Relaxed structures from a DFT study of these cases:
- an O vacancy near the interface of amorphous HfO2 on amorphous In2O3
- an O vacancy with added F near the interface of amorphous HfO2 on amorphous In2O3

They can include metastable forms and reference structures, such as a clean host or a free molecule. Learned potentials proposed many of the starting structures, and made any amorphous part.

A periodic cell (Hf40In52O158), relaxed in r2SCAN:
250
Lattice="11 0 0 0 11 0 0 0 26.2338" pbc="T T T"
Hf 7.716 8.144 0.191
Hf 5.586 5.482 0.295
O 9.521 7.171 0.266
O 5.828 9.485 0.26
O 10.952 4.584 0.394
In 1.799 5.68 0.51
O 3.889 6.442 0.51
O 1.036 0.848 0.576
In 9.818 0.241 0.651
O 7.706 0.898 0.755
O 2.686 3.682 0.988
O 2.766 9.681 1.116
In 5.697 0.361 1.39
In 0.721 2.919 1.406
In 4.296 8.295 1.361
O 3.749 1.286 1.593
O 6.485 7.188 1.6
O 8.654 9.378 1.633
O 9.868 2.005 1.92
In 10.727 8.326 1.859
In 7.883 2.879 2.03
O 1.5 7.211 2.036
O 5.568 4.614 2.082
In 2.09 0.16 2.449
O 6.068 2.026 2.654
In 4.174 3.084 2.68
O 0.941 4.722 2.886
O 0.19 10.161 3.043
O 8.163 4.705 3.147
O 5.591 10.189 3.225
O 1.311 1.951 3.297
In 7.479 9.252 3.295
In 6.322 6.035 3.441
O 4.283 7.476 3.366
In 10.105 5.368 3.576
In 2.354 6.436 3.735
O 9.984 7.472 3.686
In 10.241 1.485 3.963
O 8.205 2.015 4.094
O 3.475 4.536 4.132
O 7.098 7.649 4.45
O 2.653 10.58 4.506
In 6.299 0.967 4.599
O 4.304 2.031 4.649
In 1.565 3.6 4.628
In 4.225 9.063 4.818
O 10.388 3.473 4.861
O 7.883 10.458 4.932
In 0.761 9.594 5.016
O 2.229 8.054 5.203
In 8.129 3.731 5.331
O 6.315 5.091 5.398
O 1.271 5.607 5.506
O 9.178 5.559 5.649
In 8.879 7.579 5.577
O 10.692 0.48 5.707
In 4.743 3.735 5.824
In 3.183 0.887 6.146
O 5.071 10.704 6.133
O 6.652 2.459 6.225
O 1.812 2.571 6.418
O 10.326 8.886 6.442
O 4.572 7.948 6.635
In 8.967 10.563 6.673
In 10.755 4.876 6.848
In 2.594 6.742 6.913
O 4.108 5.227 7.203
In 5.953 6.369 7.202
O 7.554 7.929 7.157
O 4.182 2.364 7.483
In 0.309 1.63 7.563
O 9.765 3.155 7.617
O 1.864 10.929 7.629
In 5.68 9.402 7.864
In 6.015 1.47 7.952
O 1.492 5.024 8.099
O 7.385 10.823 8.077
O 10.098 0.124 8.407
O 9.826 6.049 8.436
O 1.546 7.71 8.41
In 2.934 3.656 8.563
O 7.196 5.181 8.611
In 0.412 9.408 8.562
O 4.689 10.978 9.013
In 8.193 7.256 9.07
O 5.926 7.714 9.093
O 1.494 2.184 9.374
In 8.985 3.966 9.411
In 2.684 0.391 9.634
In 0.614 6.188 9.572
O 9.625 8.815 9.639
O 6.477 2.34 9.755
In 8.619 10.881 10.009
O 4.037 4.369 10.108
In 6.055 4.402 10.214
O 1.412 9.956 10.417
O 10.667 4.555 10.492
O 9.377 1.918 10.596
O 6.67 10.025 10.846
In 5.527 0.817 10.96
In 0.388 2.728 11.176
O 3.594 7.423 11.241
O 7.943 7.353 11.173
In 5.688 8.012 11.167
O 7.908 4.309 11.288
O 3.553 1.195 11.385
O 0.604 7.069 11.433
O 5.787 5.902 11.718
In 9.773 8.244 11.755
O 1.935 4.265 11.921
In 2.039 8.605 11.885
In 3.72 5.424 11.981
O 9.085 10.268 12.005
In 8.325 2.597 12.423
O 6.802 1.179 12.513
In 7.693 5.905 12.738
O 0.93 1.473 12.843
In 0.258 5.393 12.83
O 10.247 3.597 12.986
In 2.956 2.431 13.057
O 4.583 3.696 13.117
O 5.864 8.657 13.191
O 0.244 9.002 13.245
In 7.231 10.24 13.195
O 9.558 6.769 13.346
In 10.414 10.898 13.466
O 3.168 9.104 13.55
O 9.232 1.517 14.048
O 7.252 3.496 14.178
O 3.998 6.096 14.161
O 1.602 3.839 14.432
O 3.634 1.091 14.597
O 6.751 6.032 14.582
O 0.826 6.4 14.638
O 8.829 9.34 14.631
Hf 0.111 2.59 14.674
Hf 4.549 8.109 14.728
Hf 5.447 4.321 14.806
In 2.267 10.481 14.795
O 6.886 0.327 15.142
Hf 10.496 7.96 15.08
O 0.485 0.494 15.229
Hf 2.451 5.498 15.517
Hf 7.935 2.195 15.622
O 9.672 3.596 15.696
O 1.222 8.816 15.677
O 6.231 8.441 15.829
O 3.645 3.882 15.962
O 3.881 9.77 16.055
Hf 4.926 0.642 16.162
O 9.26 6.52 16.248
O 5.911 2.608 16.251
O 3.373 7.193 16.336
Hf 7.178 6.833 16.448
Hf 8.086 10.056 16.469
O 9.12 0.814 16.614
O 0.866 2.413 16.689
O 5.729 5.379 16.719
O 10.064 9.373 16.901
Hf 9.4 4.723 17.302
Hf 0.072 0.718 17.434
O 1.744 5.061 17.366
Hf 2.278 8.526 17.361
O 8.032 3.224 17.503
O 6.253 10.72 17.473
O 3.661 1.17 17.618
Hf 2.579 3.113 17.634
O 7.86 8.364 17.764
O 1.544 10.403 17.872
Hf 6.243 3.992 18.005
O 0.679 7.481 18.117
O 7.672 5.619 18.253
O 4.41 3.423 18.563
O 10.615 4.452 18.802
Hf 9.928 8.612 18.796
O 8.489 10.371 18.832
O 1.5 1.639 19.004
O 10.068 1.564 19.056
Hf 6.577 9.679 19.111
O 3.184 9.024 19.189
Hf 2.932 0.146 19.36
Hf 1.224 5.818 19.352
O 5.85 7.836 19.369
O 2.132 3.879 19.626
O 3.171 6.233 19.585
O 9.08 7.177 19.903
O 4.969 10.722 19.904
Hf 0.245 2.916 20.132
O 6.144 4.466 20.086
Hf 7.16 6.398 20.201
O 10.527 9.893 20.229
Hf 8.938 0.595 20.433
Hf 4.093 3.671 20.519
Hf 4.037 7.659 20.496
O 7.21 1.795 20.602
O 0.532 7.403 20.638
O 3.681 1.701 20.79
O 7.181 10.242 21.063
O 0.298 4.9 21.191
O 1.953 10.733 21.218
O 8.435 5.13 21.298
O 9.584 2.483 21.36
Hf 5.619 0.777 21.522
O 5.49 6.638 21.505
Hf 0.862 9.085 21.709
Hf 7.46 3.484 21.835
Hf 9.921 6.518 21.822
O 1.093 2.452 21.998
O 3.196 4.715 21.989
O 7.806 7.596 21.982
O 2.807 8.051 22.042
O 5.379 2.854 22.154
O 9.337 0.107 22.377
O 10.026 8.513 22.623
O 4.271 10.924 22.735
Hf 2.476 1.05 22.815
Hf 8.052 9.547 22.872
Hf 1.326 4.433 23.014
O 6.474 4.773 23.213
O 0.663 6.454 23.207
Hf 10.239 1.771 23.292
Hf 6.494 6.797 23.359
O 6.8 0.316 23.537
O 8.221 2.785 23.533
Hf 4.453 4.384 23.607
O 6.167 8.825 23.645
O 0.821 0.587 23.836
O 2.996 2.813 23.812
O 1.17 9.033 23.803
O 9.223 6.274 23.885
O 10.767 3.638 24.007
O 4.573 6.421 23.972
Hf 2.637 7.305 23.995
O 2.497 5.222 24.516
Hf 5.037 10.303 24.535
Hf 10.479 7.865 24.665
O 8.593 9.007 24.784
O 3.141 0.421 24.868
O 3.533 8.903 24.924
O 9.36 1.118 25.037
Hf 7.429 1.755 25.097
In 9.381 4.719 25.286
O 6.912 6.552 25.398
O 4.968 3.872 25.508
Hf 1.775 10.085 25.54
O 5.475 1.132 25.584
O 1.282 7.384 25.596
In 3.523 2.243 25.869
O 7.81 3.616 26.193
O 10.874 9.505 26.228

A periodic cell (FHf40In52O157, net moment 1 μB), relaxed in r2SCAN:
250
Lattice="11 0 0 0 11 0 0 0 26.2338" pbc="T T T"
Hf 7.718 8.128 0.225
O 5.837 9.467 0.24
Hf 5.555 5.501 0.32
O 9.527 7.145 0.266
O 10.99 4.561 0.381
O 3.866 6.464 0.514
O 1.058 0.839 0.555
In 1.793 5.691 0.603
In 9.838 0.226 0.658
O 7.736 0.849 0.74
O 2.715 3.678 0.982
O 2.786 9.691 1.101
In 5.729 0.344 1.387
In 0.751 2.907 1.403
In 4.307 8.301 1.417
O 3.781 1.278 1.587
O 6.46 7.189 1.611
O 8.66 9.328 1.666
O 9.886 1.997 1.901
In 10.724 8.331 1.898
In 7.919 2.907 2.039
O 5.586 4.611 2.086
O 1.52 7.265 2.066
In 2.115 0.163 2.448
O 6.107 2.021 2.625
In 4.197 3.079 2.684
O 0.998 4.761 2.868
O 8.267 4.811 2.894
O 0.182 10.205 3.027
O 5.604 10.177 3.215
O 1.347 1.965 3.281
In 7.483 9.229 3.345
In 6.503 5.957 3.434
O 4.257 7.512 3.391
In 10.136 5.356 3.581
In 2.364 6.464 3.778
O 10.084 7.485 3.765
In 10.26 1.484 3.94
O 8.233 2.107 4.109
O 3.508 4.528 4.143
O 7.182 7.594 4.473
O 2.647 10.591 4.499
In 6.325 0.99 4.575
O 4.338 2.015 4.641
In 1.601 3.615 4.627
O 10.456 3.464 4.828
In 4.208 9.074 4.833
O 7.899 10.516 4.912
In 0.75 9.592 4.999
O 2.219 8.077 5.256
O 6.407 5.022 5.4
O 1.314 5.606 5.536
In 8.265 3.61 5.59
O 9.196 5.509 5.606
O 10.695 0.497 5.698
In 8.961 7.539 5.658
In 4.785 3.73 5.81
In 3.189 0.884 6.142
O 5.07 10.693 6.157
O 6.671 2.396 6.253
O 1.833 2.601 6.446
O 10.348 8.93 6.476
O 4.582 7.927 6.628
In 8.963 10.572 6.669
In 10.776 4.924 6.883
In 2.614 6.768 6.967
In 5.994 6.364 7.123
O 4.147 5.215 7.216
O 7.546 7.935 7.154
In 0.31 1.627 7.526
O 4.202 2.346 7.468
O 9.64 3.16 7.488
O 1.871 10.948 7.649
In 6.001 1.412 7.94
In 5.679 9.375 7.852
O 1.504 5.056 8.136
O 7.386 10.783 8.101
O 9.95 6.383 8.201
O 10.096 0.152 8.407
In 2.922 3.639 8.481
O 1.629 7.745 8.516
O 7.276 5.179 8.6
In 0.409 9.399 8.556
In 8.215 7.23 9.059
O 5.928 7.699 9.093
O 4.694 10.989 9.066
O 1.468 2.208 9.365
In 8.772 3.637 9.401
In 0.542 6.204 9.569
In 2.666 0.421 9.653
O 6.623 2.404 9.672
O 9.604 8.845 9.672
In 8.623 10.843 9.991
O 4.043 4.206 10.105
In 6.044 4.481 10.162
O 10.462 4.512 10.24
O 1.358 10.022 10.46
O 9.349 1.88 10.645
In 5.56 0.888 10.929
O 6.664 10.068 10.905
In 0.367 2.844 11.121
In 5.649 8.071 11.132
O 7.889 7.362 11.171
O 3.547 7.469 11.19
O 3.585 1.268 11.393
O 7.803 4.312 11.373
O 0.518 7.082 11.446
O 5.685 5.953 11.67
O 1.783 4.446 11.805
In 3.625 5.437 11.785
In 9.706 8.25 11.774
In 1.996 8.624 11.864
O 9.071 10.291 12.022
In 8.313 2.625 12.466
O 6.742 1.253 12.56
O 0.944 1.542 12.803
In 7.557 5.956 12.753
In 0.178 5.469 12.883
O 10.246 3.631 12.962
In 2.989 2.427 13.069
O 4.451 3.894 13.221
O 5.859 8.68 13.184
In 7.224 10.286 13.178
O 0.216 8.999 13.269
O 9.455 6.779 13.376
In 10.483 10.952 13.357
O 3.177 9.16 13.514
F 3.64 6.346 13.933
O 9.259 1.524 14.05
O 7.289 3.508 14.275
O 1.631 3.854 14.369
O 6.412 6.08 14.549
O 3.663 1.107 14.625
Hf 0.134 2.598 14.644
O 8.794 9.328 14.623
O 0.72 6.368 14.739
Hf 4.586 8.202 14.719
In 2.276 10.488 14.794
Hf 5.489 4.2 14.901
Hf 10.454 8.015 15.093
O 6.907 0.322 15.156
O 0.494 0.495 15.187
Hf 2.353 5.463 15.572
Hf 7.992 2.135 15.665
O 9.713 3.561 15.723
O 1.251 8.81 15.673
O 6.279 8.477 15.816
O 3.643 3.918 15.978
O 3.922 9.749 16.025
Hf 4.958 0.627 16.188
O 9.136 6.46 16.201
O 5.939 2.553 16.3
O 3.412 7.136 16.251
Hf 7.133 6.813 16.484
Hf 8.078 9.993 16.463
O 9.164 0.747 16.619
O 0.938 2.401 16.646
O 5.774 5.277 16.758
O 10.029 9.219 16.865
Hf 9.394 4.71 17.31
Hf 2.292 8.479 17.346
Hf 0.121 0.737 17.425
O 1.701 5.031 17.365
O 8.077 3.173 17.534
O 6.267 10.704 17.492
O 3.67 1.14 17.625
Hf 2.61 3.079 17.673
O 7.817 8.317 17.777
O 1.534 10.36 17.863
Hf 6.301 3.933 18.087
O 0.7 7.449 18.105
O 7.678 5.584 18.292
O 4.441 3.388 18.579
O 10.617 4.439 18.802
Hf 9.951 8.588 18.829
O 8.523 10.317 18.815
O 10.097 1.539 19.041
O 1.522 1.625 18.982
Hf 6.593 9.642 19.123
O 3.204 9.007 19.153
Hf 2.947 0.105 19.382
Hf 1.218 5.807 19.384
O 5.844 7.805 19.364
O 3.157 6.255 19.549
O 2.152 3.867 19.617
O 9.072 7.179 19.911
O 4.978 10.668 19.93
Hf 0.255 2.9 20.137
O 6.147 4.444 20.126
Hf 7.158 6.386 20.243
O 10.543 9.885 20.241
Hf 8.959 0.566 20.424
Hf 4.114 3.619 20.547
Hf 4.037 7.649 20.504
O 7.219 1.772 20.576
O 0.514 7.402 20.626
O 3.686 1.66 20.789
O 7.216 10.211 21.047
O 0.315 4.885 21.18
O 1.962 10.704 21.209
O 9.6 2.454 21.341
O 8.457 5.101 21.291
O 5.486 6.645 21.516
Hf 5.653 0.733 21.551
Hf 0.869 9.066 21.737
Hf 7.47 3.456 21.835
Hf 9.919 6.5 21.848
O 1.114 2.438 21.983
O 3.218 4.696 21.97
O 7.814 7.56 21.995
O 2.794 8.028 22.04
O 5.394 2.808 22.159
O 9.345 0.089 22.366
O 10.026 8.496 22.633
O 4.271 10.893 22.729
Hf 2.497 1.036 22.818
Hf 8.06 9.53 22.885
Hf 1.339 4.415 23.022
O 6.475 4.761 23.183
O 0.666 6.432 23.193
Hf 10.247 1.75 23.291
Hf 6.505 6.781 23.394
O 6.799 0.289 23.497
O 8.228 2.735 23.509
Hf 4.456 4.379 23.621
O 6.166 8.81 23.623
O 0.834 0.562 23.813
O 3.006 2.801 23.805
O 1.169 9.008 23.821
O 9.224 6.256 23.89
O 10.766 3.627 23.989
O 4.586 6.413 23.989
Hf 2.635 7.285 24.02
O 2.521 5.204 24.491
Hf 5.041 10.277 24.543
Hf 10.48 7.853 24.692
O 8.581 8.982 24.792
O 3.155 0.419 24.86
O 3.53 8.898 24.911
O 9.382 1.081 25.021
Hf 7.454 1.74 25.111
In 9.402 4.723 25.317
O 6.919 6.526 25.417
O 4.989 3.874 25.51
O 5.5 1.115 25.569
O 1.276 7.33 25.599
Hf 1.785 10.09 25.551
In 3.551 2.234 25.875
O 7.855 3.557 26.159
O 10.881 9.485 26.229

A periodic cell (FHf40In52O157, charge +1), relaxed in r2SCAN:
250
Lattice="11 0 0 0 11 0 0 0 26.2338" pbc="T T T"
O 10.89 9.495 0.011
Hf 7.724 8.137 0.227
Hf 5.568 5.497 0.327
O 9.532 7.162 0.283
O 5.838 9.473 0.263
O 10.987 4.572 0.405
O 3.878 6.46 0.526
In 9.841 0.234 0.647
O 1.067 0.844 0.565
In 1.799 5.698 0.598
O 7.738 0.869 0.749
O 2.721 3.686 0.992
O 2.79 9.693 1.114
In 5.731 0.351 1.394
In 0.762 2.912 1.407
In 4.306 8.301 1.41
O 3.785 1.283 1.594
O 6.488 7.19 1.633
O 8.664 9.347 1.675
O 9.904 1.995 1.898
In 10.727 8.337 1.902
In 7.929 2.878 2.042
O 5.582 4.616 2.101
O 1.519 7.268 2.078
In 2.123 0.166 2.453
O 6.104 2.027 2.64
In 4.193 3.081 2.694
O 1.01 4.771 2.886
O 8.251 4.738 3.025
O 0.193 10.207 3.057
O 5.616 10.184 3.236
O 1.368 1.969 3.29
In 7.484 9.208 3.343
In 6.492 5.956 3.446
O 4.257 7.516 3.393
In 10.148 5.357 3.598
In 2.364 6.459 3.786
O 10.056 7.48 3.757
In 10.287 1.454 3.926
O 8.249 2.021 4.097
O 3.503 4.527 4.164
O 7.171 7.588 4.491
O 2.664 10.582 4.508
In 6.333 0.97 4.574
O 4.34 2.013 4.65
In 1.585 3.62 4.649
O 10.44 3.445 4.792
In 4.22 9.068 4.84
O 7.885 10.459 4.946
In 0.772 9.593 5.021
O 2.228 8.066 5.271
O 6.403 5.029 5.412
In 8.279 3.609 5.501
O 9.214 5.509 5.643
O 1.29 5.604 5.557
O 10.713 0.488 5.701
In 8.958 7.538 5.656
In 4.791 3.731 5.811
In 3.194 0.885 6.143
O 6.687 2.406 6.226
O 5.082 10.701 6.171
O 1.835 2.591 6.453
O 10.359 8.917 6.476
O 4.597 7.931 6.63
In 8.984 10.57 6.668
In 10.758 4.942 6.953
In 2.609 6.758 6.985
In 6.004 6.365 7.13
O 4.157 5.217 7.228
O 7.564 7.919 7.172
In 0.318 1.616 7.532
O 4.214 2.35 7.462
O 9.644 3.135 7.459
O 1.882 10.932 7.639
In 6.008 1.401 7.9
In 5.703 9.369 7.854
O 1.528 5.042 8.142
O 7.398 10.787 8.087
O 10.017 6.433 8.257
O 10.112 0.137 8.403
In 2.937 3.626 8.492
O 7.274 5.179 8.594
O 1.651 7.721 8.553
In 0.395 9.346 8.577
O 4.707 10.994 9.049
In 8.242 7.207 9.072
O 5.927 7.696 9.093
O 1.486 2.195 9.367
In 8.717 3.555 9.361
In 2.67 0.398 9.642
O 6.647 2.413 9.622
In 0.614 6.125 9.657
O 9.574 8.868 9.68
In 8.628 10.838 9.99
O 4.051 4.159 10.133
O 10.416 4.438 10.119
In 6.042 4.498 10.162
O 1.356 10.018 10.456
O 9.333 1.851 10.642
In 5.582 0.885 10.899
O 6.679 10.072 10.882
In 0.363 2.877 11.104
In 5.647 8.073 11.13
O 7.876 7.354 11.173
O 3.542 7.479 11.187
O 3.606 1.234 11.377
O 7.791 4.312 11.363
O 0.456 7.145 11.446
O 1.672 4.678 11.597
O 5.671 5.954 11.671
In 3.613 5.437 11.788
In 9.671 8.273 11.793
In 1.987 8.625 11.872
O 9.065 10.31 12.034
O 6.732 1.269 12.547
In 8.314 2.635 12.456
O 0.97 1.58 12.77
In 7.543 5.949 12.761
O 10.251 3.661 12.922
In 0.164 5.516 12.907
In 3.044 2.341 13.084
O 4.424 3.881 13.204
O 5.861 8.703 13.169
In 7.222 10.306 13.189
O 0.217 9.019 13.284
O 9.43 6.793 13.389
In 10.49 10.969 13.356
O 3.178 9.15 13.52
F 3.625 6.344 13.919
O 9.281 1.556 14.035
O 7.29 3.537 14.262
O 1.646 3.899 14.261
O 6.366 6.107 14.54
O 3.683 1.072 14.631
Hf 0.155 2.632 14.614
O 8.801 9.355 14.623
Hf 4.601 8.196 14.713
O 0.704 6.38 14.761
In 2.28 10.466 14.815
Hf 5.477 4.207 14.896
Hf 10.446 8.038 15.107
O 6.923 0.344 15.153
O 0.518 0.525 15.16
Hf 2.353 5.476 15.563
Hf 8.006 2.158 15.654
O 9.733 3.589 15.702
O 1.25 8.813 15.687
O 6.294 8.497 15.803
O 3.631 3.918 15.953
O 3.933 9.742 16.037
Hf 4.973 0.626 16.204
O 9.126 6.477 16.197
O 3.416 7.137 16.239
O 5.946 2.565 16.289
Hf 7.132 6.83 16.49
Hf 8.088 10.011 16.469
O 9.182 0.768 16.608
O 0.962 2.431 16.61
O 5.781 5.276 16.75
O 10.026 9.222 16.867
Hf 9.403 4.728 17.302
Hf 0.14 0.772 17.414
O 1.714 5.045 17.363
Hf 2.305 8.485 17.353
O 8.091 3.189 17.517
O 6.283 10.717 17.496
O 3.683 1.154 17.627
Hf 2.617 3.098 17.676
O 7.81 8.331 17.779
O 1.538 10.377 17.852
Hf 6.313 3.942 18.085
O 0.706 7.463 18.109
O 7.682 5.595 18.292
O 4.447 3.414 18.573
O 10.625 4.453 18.795
Hf 9.964 8.602 18.84
O 8.533 10.329 18.815
O 1.529 1.65 18.962
O 10.108 1.551 19.039
Hf 6.603 9.65 19.131
O 3.204 9.024 19.158
Hf 2.953 0.12 19.382
Hf 1.222 5.822 19.387
O 5.846 7.817 19.369
O 3.159 6.275 19.548
O 2.158 3.884 19.622
O 9.072 7.197 19.916
O 4.984 10.68 19.928
Hf 0.259 2.917 20.138
O 6.154 4.455 20.127
Hf 7.161 6.398 20.247
O 10.547 9.901 20.25
Hf 8.968 0.577 20.424
Hf 4.121 3.635 20.546
Hf 4.041 7.665 20.508
O 7.226 1.784 20.579
O 0.513 7.42 20.628
O 3.694 1.675 20.784
O 7.223 10.222 21.052
O 0.317 4.899 21.182
O 1.967 10.721 21.209
O 9.606 2.467 21.343
O 8.461 5.115 21.296
Hf 5.657 0.748 21.548
O 5.49 6.657 21.52
Hf 0.874 9.082 21.743
Hf 7.476 3.47 21.839
Hf 9.922 6.514 21.852
O 1.12 2.451 21.984
O 3.223 4.707 21.975
O 7.819 7.57 22.005
O 2.797 8.044 22.045
O 5.398 2.822 22.16
O 9.349 0.103 22.37
O 10.03 8.509 22.642
O 4.278 10.908 22.733
Hf 2.501 1.049 22.821
Hf 8.068 9.543 22.891
Hf 1.345 4.428 23.023
O 6.479 4.774 23.19
O 0.674 6.446 23.196
Hf 10.253 1.762 23.291
Hf 6.503 6.794 23.398
O 6.806 0.307 23.505
O 8.237 2.761 23.52
Hf 4.461 4.388 23.624
O 6.176 8.824 23.638
O 0.839 0.574 23.816
O 3.012 2.812 23.81
O 1.173 9.019 23.829
O 9.236 6.265 23.904
O 10.78 3.633 24
O 4.585 6.424 23.99
Hf 2.639 7.295 24.021
O 2.522 5.214 24.501
Hf 5.045 10.291 24.545
Hf 10.485 7.861 24.698
O 8.593 8.998 24.803
O 3.159 0.428 24.866
O 3.536 8.906 24.922
O 9.38 1.094 25.021
Hf 7.454 1.753 25.109
In 9.412 4.718 25.314
O 6.916 6.543 25.426
O 4.995 3.878 25.515
O 5.504 1.121 25.579
O 1.282 7.343 25.608
Hf 1.793 10.097 25.556
In 3.556 2.243 25.878
O 7.857 3.575 26.18

A periodic cell (FHf40In52O157, charge +1), relaxed in HSE06:
250
Lattice="11 0 0 0 11 0 0 0 26.2338" pbc="T T T"
O 10.872 9.493 0.026
O 9.517 7.174 0.316
Hf 7.714 8.113 0.257
O 5.78 9.459 0.299
O 10.987 4.53 0.395
Hf 5.547 5.516 0.352
O 3.846 6.456 0.534
O 1.037 0.856 0.574
In 1.773 5.67 0.605
In 9.826 0.227 0.657
O 7.733 0.839 0.748
O 2.708 3.668 0.996
O 2.731 9.717 1.106
In 5.724 0.349 1.406
In 0.751 2.893 1.415
In 4.214 8.312 1.375
O 3.781 1.289 1.613
O 6.484 7.134 1.625
O 8.632 9.332 1.708
O 9.89 1.964 1.931
In 10.717 8.329 1.914
In 7.937 2.869 2.039
O 5.58 4.617 2.12
O 1.493 7.234 2.069
In 2.098 0.173 2.456
O 6.12 2.027 2.634
In 4.205 3.087 2.694
O 8.3 4.75 2.933
O 0.993 4.751 2.887
O 0.208 10.169 3.061
O 1.341 1.967 3.3
O 5.626 10.241 3.274
In 6.591 5.923 3.425
O 4.18 7.619 3.363
In 7.461 9.249 3.374
In 10.153 5.343 3.601
In 2.353 6.484 3.782
O 10.082 7.449 3.766
In 10.273 1.504 3.964
O 8.245 2.091 4.132
O 3.493 4.539 4.151
O 7.207 7.583 4.452
O 2.643 10.613 4.529
In 6.333 1.009 4.582
In 1.598 3.629 4.638
O 4.354 2.049 4.655
O 10.46 3.466 4.842
In 4.187 9.108 4.842
In 0.759 9.607 5.021
O 7.878 10.506 4.955
O 2.21 8.084 5.279
O 6.411 5.037 5.406
In 8.281 3.608 5.584
O 9.205 5.501 5.632
O 1.308 5.613 5.551
In 8.97 7.529 5.641
O 10.69 0.499 5.706
In 4.787 3.767 5.804
In 3.192 0.917 6.146
O 5.053 10.729 6.184
O 6.678 2.416 6.251
O 1.82 2.593 6.44
O 10.336 8.933 6.456
O 4.6 7.969 6.619
In 8.973 10.571 6.674
In 10.773 4.941 6.92
In 2.604 6.779 6.971
In 5.997 6.396 7.116
O 7.57 7.894 7.148
O 4.156 5.262 7.198
In 0.318 1.62 7.534
O 4.205 2.394 7.455
O 9.647 3.16 7.485
O 1.878 10.967 7.658
In 5.989 1.423 7.913
In 5.676 9.403 7.857
O 1.519 5.054 8.137
O 7.384 10.799 8.08
O 9.988 6.399 8.237
O 10.103 0.145 8.399
In 2.926 3.649 8.492
O 1.614 7.733 8.513
O 7.267 5.188 8.603
In 0.408 9.386 8.583
In 8.238 7.222 9.049
O 4.694 0.023 9.05
O 5.933 7.739 9.079
O 1.483 2.217 9.37
In 8.741 3.595 9.387
O 6.621 2.413 9.635
In 0.577 6.158 9.614
In 2.67 0.433 9.655
O 9.587 8.872 9.666
In 8.619 10.839 9.989
O 4.054 4.215 10.095
In 6.046 4.489 10.156
O 10.432 4.468 10.16
O 1.395 10.016 10.441
O 9.331 1.867 10.632
In 5.583 0.882 10.906
O 6.677 10.076 10.862
In 0.373 2.895 11.117
O 7.896 7.356 11.147
In 5.654 8.07 11.121
O 3.552 7.48 11.208
O 3.618 1.267 11.374
O 7.79 4.296 11.365
O 0.474 7.141 11.42
O 5.687 5.956 11.647
O 1.703 4.645 11.653
In 3.627 5.439 11.776
In 9.686 8.273 11.774
In 1.99 8.624 11.862
O 9.068 10.3 12.025
O 6.76 1.236 12.528
In 8.319 2.62 12.456
In 7.567 5.952 12.721
O 0.967 1.583 12.76
O 10.254 3.665 12.929
In 0.175 5.514 12.889
In 3.038 2.353 13.092
O 4.422 3.883 13.194
O 5.838 8.719 13.154
In 7.226 10.29 13.185
O 0.208 9.025 13.262
In 10.492 10.969 13.345
O 9.448 6.791 13.354
O 3.148 9.178 13.507
F 3.674 6.345 13.935
O 9.287 1.544 14.028
O 7.275 3.46 14.25
O 1.649 3.881 14.285
O 6.466 6.034 14.516
O 3.674 1.077 14.629
Hf 0.148 2.629 14.611
O 8.787 9.33 14.619
O 0.719 6.38 14.733
Hf 4.562 8.226 14.706
In 2.271 10.479 14.818
Hf 5.495 4.19 14.876
O 0.516 0.527 15.146
Hf 10.443 8.026 15.091
O 6.92 0.326 15.151
Hf 2.358 5.47 15.558
Hf 8.005 2.135 15.657
O 9.718 3.562 15.711
O 1.233 8.824 15.681
O 6.263 8.454 15.777
O 3.64 3.924 15.952
O 3.92 9.755 16.022
Hf 4.969 0.627 16.204
O 9.135 6.454 16.196
O 3.386 7.159 16.227
O 5.943 2.554 16.291
Hf 7.133 6.81 16.461
Hf 8.084 9.993 16.464
O 9.182 0.742 16.607
O 0.957 2.424 16.611
O 5.781 5.269 16.719
O 10.004 9.18 16.865
Hf 9.389 4.71 17.302
Hf 0.135 0.776 17.416
O 1.716 5.039 17.354
Hf 2.274 8.486 17.355
O 8.071 3.18 17.515
O 6.275 10.697 17.485
O 3.675 1.145 17.625
Hf 2.615 3.096 17.668
O 7.779 8.319 17.762
O 1.519 10.374 17.86
Hf 6.297 3.942 18.07
O 0.693 7.454 18.113
O 7.664 5.585 18.281
O 4.441 3.401 18.576
O 10.622 4.44 18.786
Hf 9.943 8.584 18.845
O 8.523 10.305 18.819
O 10.108 1.53 19.044
O 1.528 1.649 18.957
O 3.2 9.026 19.144
Hf 6.592 9.639 19.125
Hf 2.944 0.116 19.385
Hf 1.21 5.811 19.383
O 5.837 7.814 19.389
O 3.134 6.292 19.546
O 2.155 3.879 19.614
O 9.033 7.198 19.926
O 4.981 10.67 19.934
Hf 0.256 2.905 20.137
O 6.146 4.44 20.12
Hf 7.142 6.384 20.258
O 10.53 9.883 20.256
Hf 8.968 0.553 20.433
Hf 4.118 3.615 20.548
Hf 4.022 7.67 20.508
O 7.227 1.766 20.608
O 0.473 7.408 20.62
O 3.687 1.656 20.791
O 7.219 10.205 21.055
O 0.305 4.879 21.171
O 1.954 10.705 21.213
O 9.619 2.426 21.346
O 8.447 5.099 21.299
O 5.464 6.651 21.516
Hf 5.66 0.728 21.555
Hf 0.851 9.065 21.75
Hf 7.452 3.462 21.852
Hf 9.907 6.499 21.861
O 1.124 2.439 21.98
O 3.218 4.682 21.971
O 7.8 7.537 22.037
O 2.768 8.046 22.039
O 5.391 2.807 22.156
O 9.34 0.074 22.38
O 10.01 8.481 22.653
O 4.272 10.908 22.746
Hf 2.505 1.047 22.814
Hf 8.05 9.522 22.903
Hf 1.34 4.414 23.007
O 6.45 4.773 23.186
O 0.69 6.434 23.157
Hf 10.248 1.735 23.289
Hf 6.444 6.797 23.403
O 6.793 0.289 23.515
O 8.231 2.739 23.519
Hf 4.435 4.381 23.637
O 6.147 8.825 23.638
O 0.846 0.557 23.816
O 3.014 2.8 23.816
O 1.136 8.999 23.844
O 9.282 6.225 23.937
O 10.782 3.603 23.986
O 4.54 6.423 23.984
Hf 2.593 7.284 24.021
O 2.507 5.196 24.485
Hf 5.018 10.283 24.56
Hf 10.458 7.845 24.717
O 8.562 8.965 24.812
O 3.155 0.44 24.878
O 3.489 8.913 24.928
O 9.381 1.073 25.024
Hf 7.456 1.724 25.112
In 9.427 4.654 25.299
O 6.88 6.546 25.419
O 4.987 3.888 25.528
Hf 1.755 10.13 25.538
O 5.501 1.108 25.594
O 1.24 7.285 25.601
In 3.566 2.244 25.889
O 7.886 3.53 26.176
